Relaxed point defects in LiCu4BeMg9Ga5Te20 (I-4)

Each is one defect in a periodic cell, named by the atoms that it adds and removes. Nearby atoms may have rearranged, and its site needn't be the most stable one. Unless it was free, the lattice is the bulk crystal's, which may come from another functional.

Cu in place of one Te atom (Be2Cu9Ga10Li2Mg18Te39, charge -1), loosely relaxed in r2SCAN+rVV10:
80
Lattice="0 0 12.2902 13.8947 0 0 0 13.8947 0" pbc="T T T"
Mg 4.228 1.301 0.037
Be 6.926 6.966 0.024
Mg 1.292 9.689 0.013
Mg 9.689 12.521 0.007
Cu 8.684 2.726 0.115
Cu 2.696 5.471 0.118
Mg 11.664 3.962 0.464
Te 8.856 7.759 1.314
Te 6.516 2.012 1.437
Te 4.846 6.351 1.355
Te 0.599 4.67 1.485
Te 3.522 10.4 1.53
Te 7.415 11.902 1.472
Te 2.035 0.752 1.62
Te 12.969 9.081 1.575
Te 11.874 13.123 1.57
Cu 9.543 3.656 2.165
Ga 10.529 5.835 2.282
Mg 10.907 1.518 2.859
Mg 5.66 4.188 2.982
Ga 4.198 8.328 3.005
Mg 8.277 9.792 3.045
Ga 6.94 0.02 3.108
Mg 0.055 6.898 3.083
Ga 1.344 2.792 3.16
Ga 12.472 11.135 3.174
Mg 2.747 12.505 3.216
Te 8.119 4.75 4.119
Te 3.467 3.427 4.612
Te 2.183 7.796 4.624
Te 6.195 8.869 4.625
Te 8.997 0.478 4.675
Te 13.207 2.022 4.7
Te 11.858 6.125 4.675
Te 10.432 10.485 4.687
Te 4.92 13.381 4.732
Te 0.543 11.846 4.834
Li 7.144 6.655 5.927
Mg 8.296 2.784 6.048
Be 13.845 0.04 6.097
Cu 12.508 4.061 6.123
Cu 1.389 9.764 6.129
Mg 5.618 11.104 6.148
Cu 4.051 1.467 6.197
Mg 2.805 5.59 6.222
Mg 11.178 8.277 6.193
Cu 9.811 12.461 6.202
Te 1.971 0.63 7.505
Te 11.862 13.362 7.49
Te 10.479 3.495 7.64
Te 3.374 10.436 7.636
Te 6.079 2.195 7.685
Te 0.537 4.891 7.656
Te 5.066 6.157 7.74
Te 8.953 7.664 7.723
Te 13.386 8.932 7.702
Te 7.825 11.727 7.705
Ga 11.161 1.442 9.132
Mg 12.519 11.164 9.101
Ga 2.713 12.512 9.105
Mg 6.932 0.013 9.194
Mg 1.309 2.766 9.263
Ga 13.825 6.864 9.316
Mg 4.15 8.294 9.28
Ga 8.313 9.668 9.299
Ga 5.608 4.17 9.401
Mg 9.726 5.58 9.377
Te 9.117 0.847 10.714
Te 10.403 10.359 10.726
Te 0.742 11.906 10.727
Te 4.771 13 10.709
Te 12.978 2.175 10.855
Te 3.499 3.538 10.854
Te 2.004 7.435 10.854
Te 6.314 8.967 10.922
Te 11.84 6.326 10.994
Te 7.614 4.848 11.108
Li 13.887 0.075 12.281
Cu 10.98 8.391 12.278
Cu 5.483 11.027 12.258

Cu in place of one Te atom (Be2Cu9Ga10Li2Mg18Te39, charge -3), relaxed in r2SCAN+rVV10:
80
Lattice="0 0 12.2902 13.8947 0 0 0 13.8947 0" pbc="T T T"
Mg 12.651 4.191 0.021
Mg 1.381 9.741 0.02
Li 0.05 13.873 0.001
Be 7 6.503 0.193
Cu 5.381 11.086 0.238
Cu 3.169 5.37 0.362
Cu 4.986 6.84 1.05
Te 6.439 2.053 1.421
Te 9.022 7.405 1.384
Te 10.425 3.458 1.489
Te 12.99 9.105 1.518
Te 7.477 11.891 1.518
Te 2.018 0.866 1.615
Te 0.952 4.856 1.608
Te 11.911 13.113 1.593
Te 3.327 10.66 1.685
Mg 5.362 4.626 2.251
Ga 3.957 8.167 2.677
Ga 9.705 5.488 3.036
Mg 8.237 9.609 3.009
Ga 6.982 0.073 3.06
Mg 13.882 6.999 3.125
Mg 11.243 1.399 3.16
Ga 1.486 2.86 3.244
Ga 12.521 11.106 3.184
Mg 2.698 12.707 3.32
Te 7.513 4.869 4.308
Te 3.635 3.55 4.541
Te 6.026 8.911 4.458
Te 9.032 0.639 4.622
Te 11.759 6.012 4.625
Te 10.448 10.453 4.637
Te 2.06 7.897 4.668
Te 4.977 13.457 4.707
Te 13.403 2.055 4.855
Te 0.557 11.86 4.908
Li 7.007 6.921 6.008
Cu 9.91 12.562 6.027
Cu 4.133 1.562 6.122
Mg 8.229 2.864 6.058
Mg 2.837 5.704 6.139
Mg 5.718 11.127 6.057
Be 0.04 0.013 6.207
Cu 12.549 4.098 6.2
Mg 11.2 8.244 6.21
Cu 1.441 9.82 6.264
Te 2.117 0.583 7.478
Te 7.923 11.89 7.49
Te 11.902 13.312 7.498
Te 10.497 3.454 7.613
Te 8.984 7.678 7.634
Te 6.086 2.213 7.716
Te 0.628 4.943 7.666
Te 3.521 10.378 7.688
Te 5.01 6.277 7.808
Te 13.421 8.947 7.755
Ga 11.138 1.386 9.104
Mg 1.472 2.752 9.143
Ga 2.807 12.449 9.106
Mg 6.993 13.861 9.113
Mg 9.795 5.647 9.22
Ga 7.64 9.647 9.238
Mg 12.342 11.071 9.223
Ga 5.602 4.233 9.339
Ga 0.158 6.933 9.372
Mg 4.442 8.396 9.546
Te 0.741 11.864 10.639
Te 9.145 0.798 10.728
Te 13.171 2.013 10.682
Te 10.144 10.255 10.698
Te 4.87 12.905 10.715
Te 3.565 3.51 10.852
Te 7.686 4.801 10.879
Te 11.936 6.424 10.864
Te 2.208 7.391 11.022
Te 6.036 8.628 11.796
Mg 4.258 1.215 12.282
Cu 8.445 2.755 12.255
Cu 10.98 8.403 12.278
Mg 9.736 12.432 12.277

Cu in place of one Mg atom (Be2Cu9Ga10Li2Mg17Te40, charge -1), relaxed in r2SCAN+rVV10:
80
Lattice="0 0 12.2902 13.8947 0 0 0 13.8947 0" pbc="T T T"
Mg 4.198 1.304 -0.001
Mg 12.586 4.191 0.001
Cu 2.87 5.537 0.034
Cu 11.02 8.399 0.024
Mg 1.324 9.713 0.007
Mg 9.698 12.578 0.007
Te 8.972 7.534 1.348
Te 4.919 6.417 1.35
Te 6.426 2 1.473
Te 10.356 3.476 1.489
Te 3.534 10.434 1.509
Te 7.461 11.885 1.464
Te 2.038 0.727 1.625
Te 0.905 4.786 1.565
Te 12.991 9.118 1.561
Te 11.886 13.156 1.594
Mg 5.56 4.195 2.939
Ga 9.691 5.544 2.966
Ga 4.259 8.409 3.027
Mg 8.266 9.713 3.012
Mg 0.015 6.96 3.073
Ga 6.89 13.866 3.126
Mg 11.124 1.387 3.198
Ga 1.423 2.748 3.177
Ga 12.478 11.149 3.185
Mg 2.826 12.506 3.259
Te 7.688 4.946 4.551
Te 11.736 6.053 4.571
Te 2.171 7.851 4.579
Te 8.959 0.508 4.694
Te 3.487 3.394 4.654
Te 6.153 9.102 4.665
Te 10.415 10.488 4.657
Te 13.333 2.036 4.811
Te 0.563 11.856 4.819
Te 4.986 13.251 4.81
Cu 4.107 1.373 6.137
Mg 8.253 2.752 6.138
Cu 12.463 4.092 6.117
Mg 2.768 5.636 6.138
Li 6.934 7.003 6.122
Cu 1.482 9.825 6.147
Mg 11.14 8.265 6.153
Cu 5.616 11.147 6.158
Cu 9.751 12.443 6.217
Be 0.002 13.89 6.152
Te 2.037 0.556 7.478
Te 3.535 10.467 7.534
Te 11.842 13.33 7.477
Te 10.478 3.476 7.645
Te 0.519 4.939 7.602
Te 13.4 8.969 7.593
Te 7.706 11.68 7.592
Te 6.04 2.163 7.708
Te 4.937 6.206 7.744
Te 8.966 7.693 7.747
Ga 11.133 1.405 9.117
Mg 1.391 2.751 9.094
Mg 12.508 11.134 9.101
Ga 2.787 12.429 9.065
Ga 0.009 6.963 9.223
Mg 6.945 13.834 9.151
Ga 5.534 4.197 9.318
Mg 9.705 5.568 9.345
Mg 4.189 8.399 9.284
Ga 8.318 9.754 9.263
Te 9.086 0.879 10.704
Te 13.144 2.009 10.695
Te 0.77 11.868 10.669
Te 4.79 12.999 10.711
Te 3.471 3.538 10.804
Te 11.885 6.44 10.846
Te 2.036 7.48 10.825
Te 10.397 10.372 10.768
Te 6.382 8.986 10.944
Te 7.507 4.908 10.967
Cu 8.367 2.837 12.26
Be 6.947 6.957 12.288
Cu 5.515 11.039 12.259
Li 0.03 13.88 12.288

Cu in place of one Ga atom (Be2Cu9Ga9Li2Mg18Te40, charge -2), relaxed in r2SCAN+rVV10:
80
Lattice="0 0 12.2902 13.8947 0 0 0 13.8947 0" pbc="T T T"
Cu 2.861 5.564 0.025
Be 6.95 6.945 0.014
Cu 11.029 8.325 0.02
Te 6.427 2.007 1.44
Te 4.929 6.375 1.351
Te 8.966 7.517 1.352
Te 7.467 11.884 1.443
Te 10.363 3.471 1.503
Te 0.895 4.79 1.547
Te 12.995 9.112 1.548
Te 3.529 10.424 1.505
Te 2.031 0.755 1.588
Te 11.87 13.144 1.58
Mg 5.568 4.182 2.957
Ga 9.711 5.544 2.979
Ga 4.173 8.345 2.977
Mg 8.325 9.707 2.961
Ga 6.945 -0.001 3.071
Mg 13.891 6.949 3.073
Mg 11.132 1.379 3.182
Ga 1.399 2.771 3.164
Ga 12.491 11.132 3.163
Mg 2.763 12.515 3.185
Te 3.477 3.414 4.637
Te 7.7 4.913 4.559
Te 11.73 6.047 4.596
Te 2.157 7.843 4.598
Te 6.189 8.967 4.555
Te 10.417 10.477 4.638
Te 8.955 0.518 4.698
Te 4.939 13.372 4.703
Te 13.324 2.015 4.79
Te 0.57 11.875 4.792
Cu 12.516 4.08 6.121
Cu 1.378 9.813 6.123
Be 0.004 13.893 6.131
Cu 4.081 1.434 6.174
Mg 8.275 2.76 6.178
Mg 2.686 5.595 6.193
Li 6.95 6.944 6.153
Mg 11.212 8.296 6.195
Mg 5.624 11.125 6.176
Cu 9.814 12.46 6.173
Te 2.032 0.557 7.482
Te 11.864 13.339 7.481
Te 10.495 3.5 7.644
Te 0.487 4.981 7.619
Te 13.407 8.918 7.624
Te 3.4 10.394 7.643
Te 6.043 2.17 7.721
Te 4.92 6.211 7.735
Te 8.976 7.686 7.737
Te 7.853 11.727 7.719
Mg 1.35 2.834 9.019
Mg 12.543 11.063 9.026
Ga 11.166 1.436 9.105
Ga 2.727 12.457 9.105
Mg 6.948 -0.001 9.215
Cu 0.005 6.954 9.216
Ga 5.509 4.221 9.329
Ga 8.381 9.676 9.328
Mg 9.782 5.598 9.41
Mg 4.116 8.297 9.41
Te 9.115 0.903 10.713
Te 13.158 2.029 10.695
Te 0.737 11.864 10.699
Te 4.779 12.988 10.713
Te 3.445 3.545 10.788
Te 11.929 6.463 10.808
Te 1.971 7.432 10.812
Te 10.445 10.347 10.789
Te 7.505 4.917 10.952
Te 6.39 8.977 10.952
Mg 12.544 4.265 12.236
Mg 1.35 9.628 12.239
Li 0.006 0.002 12.279
Mg 4.184 1.324 12.255
Cu 8.381 2.866 12.259
Cu 5.51 11.026 12.26
Mg 9.71 12.567 12.257

Cu in place of one Ga atom (Be2Cu9Ga9Li2Mg18Te40, charge -1, atomic moments summing to 0.8 μB), relaxed in r2SCAN+rVV10:
80
Lattice="0 0 12.2902 13.8947 0 0 0 13.8947 0" pbc="T T T"
Cu 2.863 5.543 0.02
Be 6.944 6.943 0.002
Cu 11.019 8.337 0.031
Te 4.915 6.383 1.338
Te 6.432 2.006 1.441
Te 8.959 7.512 1.355
Te 7.465 11.884 1.444
Te 10.365 3.472 1.507
Te 3.514 10.407 1.473
Te 2.018 0.754 1.589
Te 0.899 4.79 1.561
Te 12.986 9.11 1.554
Te 11.875 13.157 1.595
Mg 5.566 4.179 2.947
Ga 9.702 5.539 2.979
Ga 4.174 8.358 2.971
Mg 8.324 9.711 2.96
Ga 6.946 -0.001 3.073
Mg 13.893 6.954 3.072
Mg 11.134 1.39 3.203
Ga 1.417 2.768 3.167
Ga 12.485 11.142 3.166
Mg 2.76 12.505 3.171
Te 6.187 8.963 4.547
Te 3.487 3.407 4.64
Te 7.693 4.924 4.554
Te 11.734 6.059 4.595
Te 2.158 7.852 4.589
Te 10.418 10.482 4.638
Te 8.954 0.52 4.705
Te 4.931 13.367 4.692
Te 13.346 2.044 4.818
Te 0.567 11.88 4.791
Be 0.007 0.004 6.143
Cu 12.504 4.1 6.138
Cu 1.382 9.817 6.115
Cu 4.088 1.426 6.172
Mg 8.275 2.768 6.172
Mg 2.722 5.609 6.162
Li 6.955 6.95 6.151
Mg 11.2 8.304 6.187
Mg 5.626 11.127 6.167
Cu 9.814 12.46 6.173
Te 2.04 0.555 7.482
Te 11.863 13.341 7.477
Te 0.529 4.975 7.628
Te 13.412 8.928 7.62
Te 3.396 10.401 7.637
Te 6.047 2.167 7.717
Te 10.499 3.506 7.663
Te 4.931 6.206 7.733
Te 8.981 7.694 7.739
Te 7.852 11.73 7.715
Mg 12.522 11.076 9.033
Ga 11.163 1.425 9.114
Mg 1.366 2.803 9.05
Ga 2.733 12.46 9.11
Mg 6.948 -0.001 9.217
Cu 13.854 6.948 9.199
Ga 5.524 4.213 9.322
Ga 8.369 9.686 9.325
Mg 9.771 5.613 9.407
Mg 4.121 8.298 9.378
Te 9.116 0.903 10.717
Te 13.157 2.022 10.699
Te 0.733 11.859 10.689
Te 4.781 12.984 10.715
Te 3.467 3.532 10.792
Te 11.936 6.466 10.838
Te 1.956 7.379 10.792
Te 10.433 10.346 10.793
Te 7.512 4.913 10.954
Te 6.378 8.976 10.951
Mg 1.313 9.62 12.222
Mg 4.188 1.309 12.269
Cu 8.384 2.864 12.263
Mg 12.558 4.245 12.256
Cu 5.512 11.028 12.262
Mg 9.714 12.573 12.269
Li 0.003 13.888 12.278

Mg in place of one Te atom (Be2Cu8Ga10Li2Mg19Te39, charge +2), relaxed in r2SCAN+rVV10:
80
Lattice="0 0 12.2902 13.8947 0 0 0 13.8947 0" pbc="T T T"
Cu 10.997 8.439 0.013
Li 0.018 13.891 0.045
Cu 2.808 5.561 0.06
Mg 9.768 12.562 0.076
Te 4.897 6.439 1.3
Te 8.997 7.499 1.306
Te 7.466 11.85 1.424
Te 6.364 2.044 1.541
Te 13.021 9.057 1.505
Te 3.532 10.444 1.489
Te 2.065 0.747 1.594
Te 0.892 4.794 1.637
Te 11.899 13.221 1.694
Ga 9.973 5.266 2.487
Mg 8.891 2.858 2.712
Mg 8.335 9.66 2.946
Mg 5.462 4.325 3.026
Ga 4.193 8.387 2.962
Mg 0.002 6.966 3.14
Ga 12.546 11.068 3.067
Ga 6.831 13.757 3.065
Ga 1.413 2.711 3.18
Mg 2.744 12.494 3.196
Te 7.77 4.928 4.416
Mg 11.585 13.864 4.357
Te 11.664 6.06 4.465
Te 6.208 8.948 4.545
Te 8.862 0.701 4.606
Te 2.178 7.88 4.586
Te 10.442 10.555 4.593
Te 3.436 3.424 4.682
Te 4.889 13.368 4.742
Te 0.537 11.883 4.822
Te 13.34 2.082 4.853
Cu 12.427 4.188 6.061
Li 6.969 6.906 6.112
Mg 11.118 8.258 6.07
Cu 1.437 9.827 6.12
Cu 9.872 12.557 6.109
Be 0.095 0.09 6.186
Cu 4.106 1.464 6.189
Mg 8.139 2.901 6.241
Mg 2.723 5.666 6.165
Mg 5.66 11.113 6.161
Te 2.087 0.571 7.511
Te 13.358 8.953 7.537
Te 11.886 13.424 7.484
Te 10.46 3.546 7.602
Te 0.471 4.95 7.591
Te 3.418 10.43 7.639
Te 4.939 6.211 7.717
Te 8.959 7.752 7.706
Te 7.898 11.817 7.664
Te 6.015 2.164 7.786
Mg 12.533 11.114 9.047
Ga 11.11 1.536 9.109
Mg 1.383 2.787 9.076
Ga 2.773 12.475 9.126
Ga 13.881 6.975 9.194
Mg 6.985 0.016 9.259
Ga 5.482 4.239 9.323
Mg 9.682 5.622 9.308
Mg 4.187 8.337 9.325
Ga 8.385 9.755 9.292
Te 13.136 2 10.701
Te 0.732 11.908 10.667
Te 4.813 12.993 10.727
Te 9.17 0.895 10.798
Te 3.431 3.595 10.809
Te 11.839 6.483 10.826
Te 1.998 7.475 10.815
Te 10.45 10.415 10.763
Te 7.487 4.969 10.938
Te 6.398 9.017 10.916
Cu 7.984 2.748 12.016
Mg 12.831 4.303 12.101
Mg 4.144 1.331 12.182
Mg 1.333 9.731 12.25
Be 6.965 7.013 12.288
Cu 5.507 11.021 12.251

Mg in place of one Te atom (Be2Cu8Ga10Li2Mg19Te39, charge +4), relaxed in r2SCAN+rVV10:
80
Lattice="0 0 12.2902 13.8947 0 0 0 13.8947 0" pbc="T T T"
Cu 5.608 10.997 0.013
Te 4.997 6.345 1.228
Te 8.991 7.537 1.283
Te 0.925 4.834 1.434
Te 7.541 11.89 1.432
Te 6.41 2.015 1.525
Te 10.302 3.521 1.457
Te 13.001 9.148 1.463
Te 3.562 10.481 1.485
Te 11.899 13.195 1.73
Ga 4.259 8.307 2.758
Mg 5.599 4.247 2.944
Ga 9.652 5.581 2.928
Mg 8.288 9.679 2.928
Mg 13.854 7.011 2.969
Ga 6.899 13.825 3.062
Mg 0.236 0.015 3.154
Mg 10.897 1.521 3.228
Ga 12.382 10.967 3.201
Ga 1.265 3.426 3.53
Mg 3.312 10.976 4.225
Te 2.21 7.808 4.412
Te 11.741 6.086 4.475
Te 6.077 9.104 4.513
Te 7.686 5.036 4.552
Te 4.763 13.387 4.557
Te 8.855 0.506 4.738
Te 3.516 3.415 4.689
Te 10.35 10.451 4.679
Te 13.291 2.069 4.834
Te 0.524 11.81 4.836
Mg 8.203 2.82 6.109
Cu 12.416 4.286 6.15
Li 6.988 7.118 6.094
Mg 11.191 8.236 6.141
Cu 1.628 9.686 6.068
Cu 9.875 12.491 6.134
Cu 4.102 1.388 6.18
Mg 2.824 5.724 6.178
Mg 5.839 11.378 6.173
Be 0.029 13.846 6.325
Te 2.062 0.577 7.488
Te 0.56 4.96 7.545
Te 13.494 8.958 7.497
Te 3.552 10.479 7.54
Te 11.865 13.362 7.499
Te 10.472 3.498 7.568
Te 6.033 2.171 7.696
Te 5.023 6.247 7.687
Te 9.009 7.733 7.725
Te 8 11.767 7.745
Mg 12.585 11.09 9.028
Ga 11.151 1.494 9.091
Mg 1.4 2.794 9.057
Ga 2.806 12.491 9.064
Mg 7.018 0.015 9.165
Ga 0.038 6.966 9.181
Ga 5.557 4.246 9.266
Mg 9.725 5.586 9.291
Mg 4.264 8.345 9.29
Ga 8.427 9.702 9.33
Te 0.85 11.807 10.634
Te 9.133 0.971 10.711
Te 13.164 2.106 10.665
Te 3.469 3.573 10.746
Te 4.866 12.891 10.665
Te 11.904 6.486 10.777
Te 2.065 7.478 10.773
Te 10.51 10.394 10.771
Te 7.534 4.901 10.906
Te 6.435 8.994 10.928
Li 13.272 13.632 11.738
Mg 4.658 1.405 11.859
Cu 2.929 5.574 12.247
Be 7.017 6.949 12.199
Mg 9.674 12.611 12.167
Cu 8.3 2.865 12.27
Mg 12.493 4.246 12.253
Cu 11.027 8.387 12.273
Mg 1.393 9.681 12.281

Mg in place of one Te atom (Be2Cu8Ga10Li2Mg19Te39, charge +1, atomic moments summing to 0.4 μB), relaxed in r2SCAN+rVV10:
80
Lattice="0 0 12.2902 13.8947 0 0 0 13.8947 0" pbc="T T T"
Li 13.842 0.084 0.004
Cu 2.751 5.54 0.075
Mg 9.714 12.578 0.053
Mg 12.023 4.196 0.391
Te 4.867 6.414 1.312
Te 8.966 7.586 1.278
Te 7.441 11.844 1.447
Te 6.339 1.99 1.472
Te 0.72 4.73 1.514
Te 13.004 9.045 1.486
Te 3.528 10.439 1.509
Te 2.006 0.747 1.599
Te 11.866 13.208 1.679
Mg 9.243 2.715 2.395
Ga 10.283 5.455 2.377
Mg 5.567 4.263 2.961
Ga 4.2 8.371 2.976
Mg 8.332 9.682 2.977
Ga 1.403 2.778 3.141
Mg 0.064 6.934 3.089
Ga 12.541 11.059 3.052
Ga 6.822 13.796 3.053
Mg 2.731 12.511 3.202
Te 8.025 4.816 4.145
Mg 11.622 13.86 4.355
Te 8.889 0.671 4.573
Te 3.469 3.446 4.629
Te 11.788 6.128 4.564
Te 2.182 7.865 4.598
Te 6.218 8.894 4.571
Te 10.463 10.544 4.615
Te 4.883 13.373 4.747
Te 0.524 11.889 4.838
Te 13.352 2.107 4.852
Li 7.099 6.734 5.959
Mg 8.231 2.901 6.141
Cu 12.466 4.19 6.122
Mg 11.156 8.289 6.139
Cu 1.4 9.809 6.13
Mg 5.641 11.094 6.134
Cu 9.87 12.578 6.092
Be 0.093 0.12 6.205
Cu 4.074 1.486 6.186
Mg 2.767 5.648 6.181
Te 11.883 13.452 7.5
Te 2.058 0.645 7.565
Te 10.466 3.566 7.625
Te 0.523 4.941 7.636
Te 13.375 8.945 7.632
Te 3.391 10.454 7.626
Te 7.882 11.797 7.621
Te 6.054 2.214 7.698
Te 5.024 6.208 7.681
Te 8.952 7.729 7.698
Mg 12.53 11.147 9.062
Ga 2.751 12.502 9.124
Mg 6.931 0.02 9.163
Ga 11.098 1.553 9.16
Mg 1.282 2.813 9.24
Ga 5.525 4.232 9.327
Ga 13.87 6.921 9.276
Mg 4.186 8.33 9.273
Ga 8.356 9.747 9.268
Mg 9.705 5.648 9.354
Te 9.083 0.859 10.724
Te 10.42 10.438 10.732
Te 0.722 11.949 10.693
Te 4.806 12.993 10.703
Te 3.461 3.591 10.819
Te 2.025 7.482 10.823
Te 12.967 2.195 10.86
Te 11.851 6.413 10.917
Te 6.371 9.009 10.9
Te 7.521 4.924 10.991
Mg 4.114 1.304 12.207
Cu 8.189 2.749 12.16
Cu 10.983 8.448 12.234
Cu 5.49 11.024 12.244
Be 6.943 6.996 12.283
Mg 1.327 9.741 12.25

Mg in place of one Te atom (Be2Cu8Ga10Li2Mg19Te39, charge +3, atomic moments summing to 0.6 μB), relaxed in r2SCAN+rVV10:
80
Lattice="0 0 12.2902 13.8947 0 0 0 13.8947 0" pbc="T T T"
Mg 12.566 4.272 0.002
Cu 11.03 8.376 0.013
Mg 1.367 9.675 0
Te 4.956 6.325 1.242
Te 8.973 7.52 1.296
Te 7.55 11.898 1.397
Te 6.42 2.027 1.502
Te 10.342 3.501 1.482
Te 0.928 4.756 1.532
Te 13.009 9.095 1.515
Te 3.557 10.477 1.488
Te 12.008 13.236 1.737
Ga 4.239 8.298 2.775
Ga 9.648 5.556 2.944
Mg 8.287 9.695 2.919
Mg 0.58 0.146 3.016
Ga 1.519 2.637 3.004
Mg 5.565 4.216 2.987
Mg 13.872 6.916 3.024
Ga 6.891 13.829 3.041
Ga 12.425 11.016 3.186
Mg 11.022 1.519 3.317
Mg 3.288 10.983 4.235
Te 2.197 7.848 4.45
Te 11.706 6.082 4.524
Te 6.079 9.11 4.513
Te 4.762 13.396 4.548
Te 3.459 3.404 4.61
Te 7.673 5.03 4.561
Te 8.857 0.516 4.704
Te 10.363 10.49 4.651
Te 0.518 11.895 4.796
Te 13.299 2.122 4.891
Cu 1.576 9.785 6.049
Cu 4.097 1.446 6.136
Mg 8.177 2.804 6.111
Mg 2.772 5.654 6.096
Li 6.962 7.108 6.11
Mg 11.171 8.281 6.136
Cu 9.856 12.517 6.135
Be 13.847 0.084 6.247
Cu 12.385 4.228 6.162
Mg 5.828 11.394 6.168
Te 2.044 0.597 7.447
Te 0.522 4.99 7.54
Te 13.47 9.007 7.509
Te 3.537 10.502 7.536
Te 11.853 13.357 7.51
Te 10.426 3.487 7.598
Te 6.024 2.139 7.713
Te 4.967 6.201 7.658
Te 8.995 7.749 7.733
Te 7.982 11.785 7.76
Mg 1.381 2.812 9.026
Ga 2.764 12.525 9.045
Ga 11.135 1.474 9.097
Mg 12.543 11.123 9.062
Mg 7.005 0.019 9.226
Ga 0.034 7.001 9.178
Mg 4.238 8.333 9.244
Ga 5.535 4.224 9.267
Mg 9.717 5.601 9.307
Ga 8.411 9.715 9.347
Te 13.148 2.138 10.642
Te 0.826 11.817 10.641
Te 9.142 0.958 10.747
Te 3.441 3.58 10.75
Te 4.813 12.917 10.68
Te 11.905 6.487 10.784
Te 2.069 7.486 10.77
Te 10.487 10.389 10.809
Te 7.518 4.906 10.909
Te 6.398 8.987 10.918
Mg 4.556 1.407 11.936
Li 13.576 13.789 11.892
Be 6.975 6.947 12.221
Mg 9.788 12.643 12.248
Cu 8.338 2.888 12.278
Cu 2.837 5.551 12.286
Cu 5.589 11.008 12.284

Mg in place of one Te atom (Be2Cu8Ga10Li2Mg19Te39, charge -3, atomic moments summing to 0.4 μB), loosely relaxed in r2SCAN+rVV10:
80
Lattice="0 0 12.2902 13.8947 0 0 0 13.8947 0" pbc="T T T"
Cu 5.475 10.978 0.03
Mg 1.546 9.661 0.238
Cu 3.252 4.879 0.61
Mg 4.914 6.778 0.915
Te 9.072 7.549 1.291
Te 6.427 1.958 1.434
Te 10.382 3.5 1.444
Te 7.469 11.869 1.433
Te 11.899 13.141 1.548
Te 1.98 0.802 1.58
Te 13.05 9.11 1.595
Te 0.874 4.734 1.677
Te 3.592 10.63 1.742
Mg 5.088 4.254 2.455
Ga 9.588 5.521 2.934
Ga 4.283 8.245 2.957
Mg 8.22 9.673 2.95
Mg 11.131 1.387 3.115
Ga 6.95 13.876 3.07
Mg 0.018 6.959 3.177
Ga 12.484 11.142 3.169
Ga 1.366 2.73 3.265
Mg 2.742 12.683 3.275
Te 7.41 4.92 4.27
Te 10.33 10.561 4.549
Te 11.611 6.043 4.555
Te 8.964 0.593 4.669
Te 3.484 3.358 4.657
Te 2.158 7.881 4.657
Te 6.237 9.009 4.707
Te 13.265 1.966 4.816
Te 0.547 11.9 4.81
Te 4.973 13.395 4.768
Mg 8.162 2.896 6.016
Cu 12.382 4.048 6.051
Mg 2.657 5.579 6.116
Li 6.887 6.852 6.137
Mg 10.935 8.308 6.051
Cu 1.315 9.827 6.148
Cu 9.802 12.53 6.133
Cu 4.074 1.43 6.24
Mg 5.586 11.125 6.25
Be 13.857 13.87 6.17
Te 13.114 9.076 7.408
Te 2.01 0.506 7.504
Te 0.429 4.895 7.508
Te 11.834 13.334 7.514
Te 10.397 3.507 7.6
Te 6.061 2.206 7.715
Te 3.331 10.323 7.705
Te 7.852 11.815 7.693
Te 4.817 6.205 7.791
Te 8.884 7.659 7.775
Mg 1.346 2.806 8.993
Ga 0.738 7.313 9.028
Ga 11.109 1.457 9.08
Mg 12.46 11.082 9.087
Ga 2.698 12.403 9.145
Mg 6.92 0.029 9.225
Ga 5.526 4.227 9.341
Ga 8.299 9.741 9.302
Mg 9.965 5.666 9.381
Mg 3.902 8.196 9.515
Te 9.107 0.879 10.721
Te 13.134 2.023 10.665
Te 12.224 6.517 10.714
Te 0.738 11.684 10.737
Te 4.779 12.918 10.705
Te 3.459 3.421 10.755
Te 10.396 10.311 10.809
Te 7.634 4.884 10.873
Te 6.343 8.926 10.955
Te 2.568 7.248 11.704
Be 7.29 6.976 12.049
Mg 12.618 4.289 12.23
Li 0.031 13.835 12.208
Mg 4.204 1.237 12.28
Cu 8.376 2.835 12.267
Cu 11.181 8.288 12.252
Mg 9.714 12.546 12.273

Mg in place of one Cu atom (Be2Cu7Ga10Li2Mg19Te40, charge +1), relaxed in r2SCAN+rVV10:
80
Lattice="0 0 12.2902 13.8947 0 0 0 13.8947 0" pbc="T T T"
Li 0.005 0.009 0.002
Mg 4.168 1.387 0.035
Cu 2.85 5.525 0.034
Be 6.963 6.895 0.021
Cu 11.034 8.366 0.034
Te 4.906 6.379 1.329
Te 8.984 7.49 1.326
Te 6.449 2.016 1.448
Te 10.367 3.468 1.49
Te 2.011 0.752 1.603
Te 0.902 4.786 1.565
Te 12.973 9.104 1.581
Te 3.401 10.391 1.594
Te 7.596 11.919 1.558
Te 11.904 13.152 1.611
Mg 5.56 4.182 2.957
Ga 9.704 5.52 2.966
Ga 4.189 8.295 3.015
Mg 8.38 9.646 2.993
Ga 6.945 0.072 3.134
Mg 13.89 6.936 3.069
Mg 11.138 1.393 3.194
Ga 1.403 2.76 3.179
Ga 12.478 11.142 3.183
Mg 2.727 12.564 3.254
Te 7.694 4.941 4.536
Te 6.197 8.961 4.544
Te 3.472 3.405 4.643
Te 11.732 6.035 4.57
Te 2.147 7.823 4.601
Te 8.972 0.538 4.722
Te 10.432 10.483 4.676
Te 4.939 13.382 4.716
Te 13.329 2.04 4.812
Te 0.542 11.855 4.834
Be 13.876 0.005 6.137
Cu 12.459 4.087 6.112
Li 6.958 6.949 6.139
Mg 11.166 8.243 6.137
Cu 1.43 9.8 6.115
Mg 5.64 11.13 6.144
Cu 4.081 1.438 6.178
Mg 8.267 2.792 6.154
Mg 2.753 5.607 6.156
Cu 9.807 12.472 6.18
Te 2.016 0.571 7.453
Te 11.852 13.345 7.478
Te 10.486 3.488 7.648
Te 0.505 4.932 7.596
Te 13.39 8.955 7.601
Te 3.413 10.42 7.633
Te 6.045 2.187 7.694
Te 4.944 6.184 7.721
Te 8.985 7.677 7.726
Te 7.849 11.73 7.704
Ga 11.149 1.425 9.109
Mg 1.376 2.763 9.093
Mg 12.497 11.133 9.071
Ga 2.671 12.475 9.055
Mg 6.994 0.04 9.162
Ga 13.886 6.937 9.217
Ga 5.531 4.197 9.324
Mg 4.144 8.292 9.292
Ga 8.421 9.696 9.268
Mg 9.717 5.557 9.357
Te 4.73 13.146 10.616
Te 9.117 0.896 10.716
Te 13.149 2.009 10.691
Te 0.726 11.887 10.688
Te 3.458 3.562 10.785
Te 11.887 6.43 10.85
Te 2.006 7.462 10.837
Te 10.432 10.344 10.796
Te 6.421 8.875 10.868
Te 7.509 4.887 10.962
Cu 8.399 2.848 12.258
Mg 12.592 4.184 12.288
Mg 1.239 9.687 12.256
Mg 5.511 11.082 12.27
Mg 9.774 12.598 12.259
